Relaxed crystal structures

KYP2O7 (P21/c), relaxed in r2SCAN+rVV10:
{"group": "P2_1/c", "cell": {"a": 7.473, "b": 10.932, "c": 8.563, "beta": 106.99}, "sites": [["K", "4e", 0.1741, 0.1809, 0.0684], ["Y", "4e", 0.2282, 0.5905, 0.2491], ["P", "4e", 0.1308, 0.606, 0.8076], ["P", "4e", 0.4508, 0.6504, 0.6909], ["O", "4e", 0.0198, 0.5039, 0.7012], ["O", "4e", 0.0674, 0.7316, 0.7347], ["O", "4e", 0.1255, 0.5966, 0.9815], ["O", "4e", 0.3382, 0.6162, 0.519], ["O", "4e", 0.3461, 0.587, 0.8117], ["O", "4e", 0.3543, 0.0951, 0.7587], ["O", "4e", 0.4611, 0.7134, 0.2273]]}

YPO4 (I41/amd), relaxed in r2SCAN+rVV10:
{"group": "I4_1/amd", "origin": 2, "cell": {"a": 6.877, "c": 6.019}, "sites": [["Y", "4a", 0, 0.75, 0.125], ["P", "4b", 0, 0.25, 0.375], ["O", "16h", 0, 0.0748, 0.2156]]}

P2O5 (Pnma), relaxed in r2SCAN+rVV10:
{"group": "Pnma", "cell": {"a": 9.1, "b": 4.899, "c": 7.107}, "sites": [["P", "4c", 0.2381, 0.25, 0.2973], ["P", "4c", 0.4057, 0.25, 0.6582], ["O", "4c", 0.2743, 0.25, 0.5147], ["O", "4c", 0.3574, 0.25, 0.1635], ["O", "4c", 0.5557, 0.25, 0.5867], ["O", "8d", 0.1299, -0.0017, 0.2906]]}

P2O5 (Pmn21), relaxed in r2SCAN+rVV10:
{"group": "Pmn2_1", "cell": {"a": 4.898, "b": 5.48, "c": 7.195}, "sites": [["P", "2a", 0, -0.0251, 0.2973], ["P", "2a", 0, 0.2541, 0.6452], ["O", "2a", 0, 0.0211, 0.5141], ["O", "2a", 0, 0.1846, 0.1754], ["O", "2a", 0, 0.4898, 0.5569], ["O", "4b", 0.2512, -0.2043, 0.2795]]}

P2O5 (P21), relaxed in r2SCAN+rVV10:
{"group": "P2_1", "cell": {"a": 4.707, "b": 7.435, "c": 5.379, "beta": 87.76}, "sites": [["P", "2a", -0.2279, 0.2973, -0.0024], ["P", "2a", -0.2839, 0.6452, 0.2404], ["O", "2a", -0.2883, 0.5059, 0.0151], ["O", "2a", -0.2686, 0.1917, 0.2213], ["O", "2a", -0.2117, 0.5731, 0.4783], ["O", "2a", 0.083, 0.2997, -0.1276], ["O", "2a", -0.416, 0.2397, -0.2295]]}

P2O5 (Pnma), relaxed in r2SCAN+rVV10:
{"group": "Pnma", "cell": {"a": 19.842, "b": 4.903, "c": 7.165}, "sites": [["P", "4c", 0.3796, 0.25, 0.3], ["P", "4c", 0.4573, 0.25, 0.6562], ["P", "4c", 0.3916, 0.75, 0.8026], ["P", "4c", 0.3163, 0.75, 0.1557], ["O", "4c", 0.3971, 0.25, 0.5146], ["O", "4c", 0.4339, 0.25, 0.1654], ["O", "4c", 0.5261, 0.25, 0.5852], ["O", "4c", 0.3801, 0.75, 0.0215], ["O", "4c", 0.3332, 0.75, 0.6824], ["O", "4c", 0.2509, 0.75, 0.0682], ["O", "8d", 0.3302, -0.0011, 0.2898], ["O", "8d", 0.441, 0.0023, 0.788]]}

P4O9 (P21/m), relaxed in r2SCAN+rVV10:
{"group": "P2_1/m", "cell": {"a": 9.248, "b": 4.895, "c": 7.17, "beta": 96.59}, "sites": [["P", "2e", 0.2317, 0.25, 0.343], ["P", "2e", 0.4084, 0.25, 0.7095], ["P", "2e", 0.2612, 0.75, 0.8371], ["P", "2e", 0.0921, 0.75, 0.1678], ["O", "2e", 0.256, 0.25, 0.5629], ["O", "2e", 0.3613, 0.25, 0.246], ["O", "2e", 0.2243, 0.75, 0.0486], ["O", "2e", 0.1426, 0.75, 0.687], ["O", "2e", -0.0557, 0.75, 0.0732], ["O", "4f", 0.1266, -0.0027, 0.3059], ["O", "4f", 0.3678, 0.0015, 0.8454]]}

P4O9 (Pnma), relaxed in r2SCAN+rVV10:
{"group": "Pnma", "cell": {"a": 18.675, "b": 4.898, "c": 7.154}, "sites": [["P", "4c", 0.114, 0.25, 0.3072], ["P", "4c", 0.2018, 0.25, 0.6497], ["P", "4c", 0.1289, 0.75, 0.7995], ["P", "4c", 0.045, 0.75, 0.155], ["O", "4c", 0.1272, 0.25, 0.5237], ["O", "4c", 0.1769, 0.25, 0.1875], ["O", "4c", 0.11, 0.75, 0.016], ["O", "4c", 0.071, 0.75, 0.6654], ["O", "4c", -0.0277, 0.75, 0.0822], ["O", "8d", 0.0621, -0.0026, 0.2882], ["O", "8d", 0.1815, 0.0012, 0.7919]]}

P3O7 (Pnma), relaxed in r2SCAN+rVV10:
{"group": "Pnma", "cell": {"a": 27.485, "b": 4.897, "c": 7.145}, "sites": [["P", "4c", 0.4102, 0.25, 0.382], ["P", "4c", 0.4695, 0.25, 0.7233], ["P", "4c", 0.42, 0.75, 0.8713], ["P", "4c", 0.3633, 0.75, 0.2285], ["P", "4c", 0.2541, 0.75, 0.7754], ["P", "4c", 0.1987, 0.75, 0.4166], ["O", "4c", 0.4186, 0.25, 0.5987], ["O", "4c", 0.4534, 0.25, 0.2644], ["O", "4c", 0.4072, 0.75, 0.0884], ["O", "4c", 0.3806, 0.75, 0.7374], ["O", "4c", 0.3137, 0.75, 0.1576], ["O", "4c", 0.2426, 0.75, 0.5584], ["O", "4c", 0.2143, 0.75, 0.9072], ["O", "4c", 0.1493, 0.75, 0.49], ["O", "8d", 0.3751, -0.0025, 0.3613], ["O", "8d", 0.4557, 0.0013, 0.8652], ["O", "8d", 0.2898, 0.002, 0.7838]]}

KYO2 (R-3m), relaxed in r2SCAN+rVV10:
{"group": "R-3m", "cell": {"a": 3.445, "c": 18.479}, "sites": [["K", "3a", 0, 0, 0], ["Y", "3b", 0, 0, 0.5], ["O", "6c", 0, 0, 0.2291]]}

P3O7 (Pnma), relaxed in r2SCAN:
{"group": "Pnma", "cell": {"a": 28.085, "b": 4.901, "c": 7.276}, "sites": [["P", "4c", 0.4117, 0.25, 0.3952], ["P", "4c", 0.4671, 0.25, 0.7387], ["P", "4c", 0.4174, 0.75, 0.8846], ["P", "4c", 0.3647, 0.75, 0.2434], ["P", "4c", 0.2519, 0.75, 0.8059], ["P", "4c", 0.2006, 0.75, 0.4453], ["O", "4c", 0.4186, 0.25, 0.6089], ["O", "4c", 0.4546, 0.25, 0.2834], ["O", "4c", 0.4061, 0.75, 0.099], ["O", "4c", 0.3782, 0.75, 0.7561], ["O", "4c", 0.3155, 0.75, 0.1817], ["O", "4c", 0.2419, 0.75, 0.5918], ["O", "4c", 0.2124, 0.75, 0.9327], ["O", "4c", 0.1515, 0.75, 0.509], ["O", "8d", 0.3775, -0.0023, 0.3718], ["O", "8d", 0.4525, 0.0006, 0.8759], ["O", "8d", 0.2868, 0.0019, 0.8168]]}

P3O7 (Pnma), relaxed in r2SCAN+rVV10:
{"group": "Pnma", "cell": {"a": 8.945, "b": 14.706, "c": 7.052}, "sites": [["P", "4c", 0.2482, 0.25, 0.2964], ["P", "8d", 0.2337, 0.5832, 0.3077], ["P", "4c", 0.4079, 0.25, 0.6652], ["P", "8d", 0.4086, 0.5844, 0.6681], ["O", "4c", 0.2718, 0.25, 0.5269], ["O", "8d", 0.2714, 0.5843, 0.5271], ["O", "8d", 0.3541, 0.5831, 0.1717], ["O", "4c", 0.5592, 0.25, 0.5882], ["O", "8d", 0.5595, 0.5839, 0.5892], ["O", "8d", 0.1232, 0.1675, 0.2998], ["O", "8d", 0.1243, 0.4992, 0.3013], ["O", "8d", 0.1245, 0.8322, 0.3036]]}

PO2 (Pnma), relaxed in r2SCAN+rVV10:
{"group": "Pnma", "cell": {"a": 8.335, "b": 4.892, "c": 7.037}, "sites": [["P", "4c", 0.2423, 0.25, 0.3151], ["P", "4c", 0.4146, 0.25, 0.6795], ["O", "4c", 0.2613, 0.25, 0.549], ["O", "4c", 0.5718, 0.25, 0.5853], ["O", "8d", 0.1087, 0.0011, 0.3155]]}

P3O7 (Cc), relaxed in r2SCAN+rVV10:
{"group": "Cc", "cell": {"a": 15.532, "b": 8.118, "c": 11.093, "beta": 132.78}, "sites": [["P", "4a", 0.0747, -0.0238, 0.1494], ["P", "4a", 0.4164, -0.0433, 0.1524], ["P", "4a", 0.7474, -0.04, 0.1466], ["P", "4a", 0.9336, -0.1999, 0.8546], ["P", "4a", 0.2651, -0.2062, 0.8501], ["P", "4a", 0.597, -0.2073, 0.8479], ["O", "4a", 0.0529, -0.111, -0.0039], ["O", "4a", 0.3906, -0.1315, 0.0024], ["O", "4a", 0.7211, -0.1273, -0.0033], ["O", "4a", 0.5291, -0.0557, 0.7244], ["O", "4a", 0.8595, -0.0611, 0.7154], ["O", "4a", 0.1995, -0.0575, 0.7269], ["O", "4a", 0.8058, -0.1833, 0.2797], ["O", "4a", 0.1315, -0.1878, 0.2691], ["O", "4a", 0.4715, -0.1904, 0.2809], ["O", "4a", 0.3182, -0.0415, 0.6139], ["O", "4a", 0.6499, -0.0441, 0.6104], ["O", "4a", 0.7037, -0.2132, 0.39], ["O", "4a", 0.0367, -0.2154, 0.391], ["O", "4a", 0.3748, -0.2262, 0.4015]]}

P3O7 (Pnma), relaxed in r2SCAN+rVV10:
{"group": "Pnma", "cell": {"a": 26.834, "b": 4.901, "c": 7.041}, "sites": [["P", "4c", 0.4099, 0.25, 0.3042], ["P", "4c", 0.4686, 0.25, 0.6637], ["P", "4c", 0.4209, 0.75, 0.8028], ["P", "4c", 0.3618, 0.75, 0.1619], ["P", "4c", 0.2511, 0.75, 0.6941], ["P", "4c", 0.1985, 0.75, 0.3244], ["O", "4c", 0.4229, 0.25, 0.5228], ["O", "4c", 0.4501, 0.25, 0.1684], ["O", "4c", 0.5189, 0.25, 0.586], ["O", "4c", 0.4072, 0.75, 0.0217], ["O", "4c", 0.3817, 0.75, 0.6631], ["O", "4c", 0.3111, 0.75, 0.0881], ["O", "4c", 0.2446, 0.75, 0.4619], ["O", "4c", 0.1487, 0.75, 0.4106], ["O", "8d", 0.3724, 0.0002, 0.297], ["O", "8d", 0.4576, 0.0018, 0.7989], ["O", "8d", 0.2915, 0.0013, 0.6899]]}
